Relaxed crystal structures

Cu3Sn (P63/mmc), relaxed in r2SCAN:
{"group": "P6_3/mmc", "cell": {"a": 5.512, "c": 4.27}, "sites": [["Cu", "6h", 0.8446, 0.6892, 0.25], ["Sn", "2c", "1/3", "2/3", 0.25]]}

Ag4Sn (I4/m), relaxed in r2SCAN:
{"group": "I4/m", "cell": {"a": 6.59, "c": 4.253}, "sites": [["Ag", "8h", 0.1956, 0.3981, 0], ["Sn", "2a", 0, 0, 0]]}
